Relaxed crystal structures

Tc2FeB2 (P4/mbm), relaxed in r2SCAN:
{"group": "P4/mbm", "cell": {"a": 5.773, "c": 3.036}, "sites": [["Tc", "4g", 0.1743, 0.6743, 0], ["Fe", "2b", 0, 0, 0.5], ["B", "4h", 0.3857, 0.8857, 0.5]]}
